Relaxed surfaces of PmTiNbO6 (P312)

Miller indices refer to the conventional cell with roughly a = 5.2 Å, c = 5.0 Å. A slab's termination, or an adsorbate's site, needn't be the most stable one. Unless it was free, the lattice is the bulk crystal's, which may come from another functional.

A (2-1-12) slab (5 Nb, 30 O, 5 Pm and 5 Ti atoms), relaxed in r2SCAN with the first 21 atoms held:
45
Lattice="7.2179 0 0 0 8.9983 0 0 0 25.201" pbc="T T F"
Nb 5.479 2.999 10.797
Pm 1.87 4.499 10.797
Ti 5.479 5.999 10.797
O 3.537 2.836 11.169
O 3.557 6.146 11.151
O 3.353 0.016 11.347
O 5.734 4.515 12.051
O 5.531 1.647 12.247
O 5.55 7.336 12.228
Pm 0 0 12.601
Ti 3.609 1.5 12.601
Nb 3.609 7.499 12.601
O 1.687 1.647 12.954
O 1.668 7.336 12.973
O 1.484 4.515 13.15
O 3.864 0.016 13.854
O 3.681 2.836 14.032
O 3.661 6.146 14.05
Nb 1.739 2.999 14.404
Pm 5.348 4.499 14.404
Ti 1.739 5.999 14.404
O 7.055 0.03 7.911
O 2.041 1.591 8.601
O 2.028 7.332 8.569
Pm 3.764 0.01 9.125
Ti 0.375 1.447 9.077
Nb 0.296 7.61 9.084
O 5.448 1.629 9.389
O 5.459 7.345 9.374
O 5.088 4.514 9.678
O 0.579 0.019 10.347
O 0.249 2.923 10.323
O 0.213 6.061 10.348
O 6.639 0.019 14.854
O 6.969 2.923 14.878
O 7.005 6.061 14.853
O 2.13 4.514 15.523
O 1.77 1.629 15.812
O 1.759 7.345 15.827
Pm 3.454 0.01 16.076
Ti 6.843 1.447 16.124
Nb 6.921 7.61 16.117
O 5.177 1.591 16.6
O 5.19 7.332 16.632
O 0.163 0.03 17.29

A (2-1-12) slab with CO added as an adsorbate (1 C, 5 Nb, 31 O, 5 Pm and 5 Ti atoms), relaxed in r2SCAN with the first 24 atoms held:
47
Lattice="7.2179 0 0 0 8.9983 0 0 0 25.201" pbc="T T F"
O 7.055 0.03 6.661
O 2.028 7.332 7.319
O 2.041 1.591 7.351
Ti 0.375 1.447 7.827
Nb 0.296 7.61 7.834
Pm 3.764 0.01 7.875
O 5.448 1.629 8.139
O 5.459 7.345 8.124
O 5.088 4.514 8.428
O 0.579 0.019 9.097
O 0.249 2.923 9.073
O 0.213 6.061 9.098
Nb 5.479 2.999 9.547
Pm 1.87 4.499 9.547
Ti 5.479 5.999 9.547
O 3.537 2.836 9.919
O 3.557 6.146 9.901
O 3.353 0.016 10.097
O 5.734 4.515 10.801
O 5.531 1.647 10.997
O 5.55 7.336 10.978
Pm 0 0 11.351
Ti 3.609 1.5 11.351
Nb 3.609 7.499 11.351
O 1.707 1.62 11.768
O 1.695 7.367 11.768
O 1.55 4.517 11.854
O 3.931 0.021 12.59
O 3.752 2.825 12.766
O 3.733 6.251 12.888
Pm 5.415 4.524 13.007
Ti 1.747 5.856 13.162
Nb 1.86 2.857 13.378
O 6.704 0.006 13.644
O 7.085 6.055 13.558
O 7.041 2.909 13.751
O 2.182 4.46 14.344
O 1.971 1.5 14.622
O 1.788 7.223 14.742
Pm 3.618 8.651 14.773
Nb 7.057 7.615 14.89
Ti 6.746 1.46 14.988
O 5.08 1.459 15.374
O 5.349 7.167 15.433
O 0.147 0.04 16.108
C 0.372 2.798 16.738
O 0.861 3.322 17.601

A (2-1-12) slab with CO added as an adsorbate (1 C, 5 Nb, 31 O, 5 Pm and 5 Ti atoms), relaxed in r2SCAN with the first 24 atoms held:
47
Lattice="7.2179 0 0 0 8.9983 0 0 0 25.201" pbc="T T F"
O 7.055 0.03 6.661
O 2.028 7.332 7.319
O 2.041 1.591 7.351
Ti 0.375 1.447 7.827
Nb 0.296 7.61 7.834
Pm 3.764 0.01 7.875
O 5.448 1.629 8.139
O 5.459 7.345 8.124
O 5.088 4.514 8.428
O 0.579 0.019 9.097
O 0.249 2.923 9.073
O 0.213 6.061 9.098
Nb 5.479 2.999 9.547
Pm 1.87 4.499 9.547
Ti 5.479 5.999 9.547
O 3.537 2.836 9.919
O 3.557 6.146 9.901
O 3.353 0.016 10.097
O 5.734 4.515 10.801
O 5.531 1.647 10.997
O 5.55 7.336 10.978
Pm 0 0 11.351
Ti 3.609 1.5 11.351
Nb 3.609 7.499 11.351
O 1.716 1.621 11.751
O 1.69 7.351 11.759
O 1.515 4.489 11.864
O 3.915 0.016 12.602
O 3.743 2.791 12.81
O 3.74 6.185 12.816
Pm 5.413 4.481 12.997
Nb 1.799 3.042 13.242
Ti 1.829 6.035 13.3
O 7.036 2.923 13.645
O 6.707 8.978 13.638
O 7.065 6.027 13.711
O 2.211 4.536 14.352
O 1.854 7.371 14.595
O 1.813 1.679 14.65
Pm 3.54 0.105 14.804
Ti 6.917 1.407 14.869
Nb 6.913 7.558 14.967
O 5.261 1.599 15.387
O 5.167 7.406 15.433
O 0.218 0.007 16.079
C 0.524 6.019 16.707
O 1.038 5.375 17.468

A (2-1-12) slab (5 Nb, 30 O, 5 Pm and 5 Ti atoms), relaxed in r2SCAN with the first 24 atoms held:
45
Lattice="7.2179 0 0 0 8.9983 0 0 0 25.201" pbc="T T F"
O 7.055 0.03 6.661
O 2.028 7.332 7.319
O 2.041 1.591 7.351
Ti 0.375 1.447 7.827
Nb 0.296 7.61 7.834
Pm 3.764 0.01 7.875
O 5.448 1.629 8.139
O 5.459 7.345 8.124
O 5.088 4.514 8.428
O 0.579 0.019 9.097
O 0.249 2.923 9.073
O 0.213 6.061 9.098
Nb 5.479 2.999 9.547
Pm 1.87 4.499 9.547
Ti 5.479 5.999 9.547
O 3.537 2.836 9.919
O 3.557 6.146 9.901
O 3.353 0.016 10.097
O 5.734 4.515 10.801
O 5.531 1.647 10.997
O 5.55 7.336 10.978
Pm 0 0 11.351
Ti 3.609 1.5 11.351
Nb 3.609 7.499 11.351
O 1.704 1.625 11.768
O 1.548 4.521 11.849
O 1.695 7.371 11.771
O 3.926 0.022 12.588
O 3.756 2.826 12.762
O 3.734 6.269 12.903
Pm 5.41 4.532 13.015
Ti 1.742 5.848 13.153
Nb 1.87 2.848 13.393
O 7.082 6.074 13.535
O 6.66 8.963 13.634
O 7.047 2.926 13.781
O 2.2 4.462 14.331
O 1.967 1.47 14.598
O 1.778 7.199 14.779
Pm 3.621 8.616 14.773
Ti 6.706 1.407 14.9
Nb 7.062 7.585 14.918
O 5.048 1.439 15.32
O 5.365 7.123 15.463
O 0.122 0.079 16.067

A (2-1-12) slab (5 Nb, 30 O, 5 Pm and 5 Ti atoms), relaxed in HSE06+D4 with the first 24 atoms held:
45
Lattice="7.2179 0 0 0 8.9983 0 0 0 25.201" pbc="T T F"
O 7.055 0.03 6.661
O 2.028 7.332 7.319
O 2.041 1.591 7.351
Ti 0.375 1.447 7.827
Nb 0.296 7.61 7.834
Pm 3.764 0.01 7.875
O 5.448 1.629 8.139
O 5.459 7.345 8.124
O 5.088 4.514 8.428
O 0.579 0.019 9.097
O 0.249 2.923 9.073
O 0.213 6.061 9.098
Nb 5.479 2.999 9.547
Pm 1.87 4.499 9.547
Ti 5.479 5.999 9.547
O 3.537 2.836 9.919
O 3.557 6.146 9.901
O 3.353 0.016 10.097
O 5.734 4.515 10.801
O 5.531 1.647 10.997
O 5.55 7.336 10.978
Pm 0 0 11.351
Ti 3.609 1.5 11.351
Nb 3.609 7.499 11.351
O 1.716 1.626 11.764
O 1.549 4.525 11.839
O 1.71 7.371 11.765
O 3.919 0.018 12.573
O 3.749 2.826 12.744
O 3.727 6.259 12.875
Pm 5.414 4.527 12.996
Ti 1.742 5.844 13.127
Nb 1.87 2.852 13.368
O 7.091 6.069 13.512
O 6.677 8.959 13.603
O 7.053 2.914 13.753
O 2.188 4.462 14.296
O 1.972 1.489 14.568
O 1.771 7.202 14.74
Pm 3.61 8.626 14.75
Ti 6.712 1.398 14.859
Nb 7.066 7.583 14.874
O 5.069 1.424 15.276
O 5.376 7.141 15.413
O 0.13 0.071 16.012

A (2-1-12) slab with CO added as an adsorbate (1 C, 5 Nb, 31 O, 5 Pm and 5 Ti atoms), relaxed in HSE06+D4 with the first 24 atoms held:
47
Lattice="7.2179 0 0 0 8.9983 0 0 0 25.201" pbc="T T F"
O 7.055 0.03 6.661
O 2.028 7.332 7.319
O 2.041 1.591 7.351
Ti 0.375 1.447 7.827
Nb 0.296 7.61 7.834
Pm 3.764 0.01 7.875
O 5.448 1.629 8.139
O 5.459 7.345 8.124
O 5.088 4.514 8.428
O 0.579 0.019 9.097
O 0.249 2.923 9.073
O 0.213 6.061 9.098
Nb 5.479 2.999 9.547
Pm 1.87 4.499 9.547
Ti 5.479 5.999 9.547
O 3.537 2.836 9.919
O 3.557 6.146 9.901
O 3.353 0.016 10.097
O 5.734 4.515 10.801
O 5.531 1.647 10.997
O 5.55 7.336 10.978
Pm 0 0 11.351
Ti 3.609 1.5 11.351
Nb 3.609 7.499 11.351
O 1.719 1.623 11.76
O 1.547 4.521 11.844
O 1.708 7.368 11.759
O 3.922 0.017 12.576
O 3.745 2.826 12.747
O 3.724 6.24 12.856
Pm 5.418 4.522 12.989
Ti 1.745 5.857 13.137
Nb 1.859 2.87 13.347
O 7.091 6.056 13.536
O 6.721 0.007 13.612
O 7.047 2.906 13.721
O 2.17 4.464 14.308
O 1.969 1.527 14.589
O 1.78 7.232 14.697
Nb 7.057 7.619 14.847
Pm 3.602 8.674 14.753
Ti 6.754 1.455 14.941
O 5.101 1.455 15.323
O 5.352 7.196 15.377
O 0.154 0.039 16.049
C 0.377 2.829 16.683
O 0.863 3.389 17.518
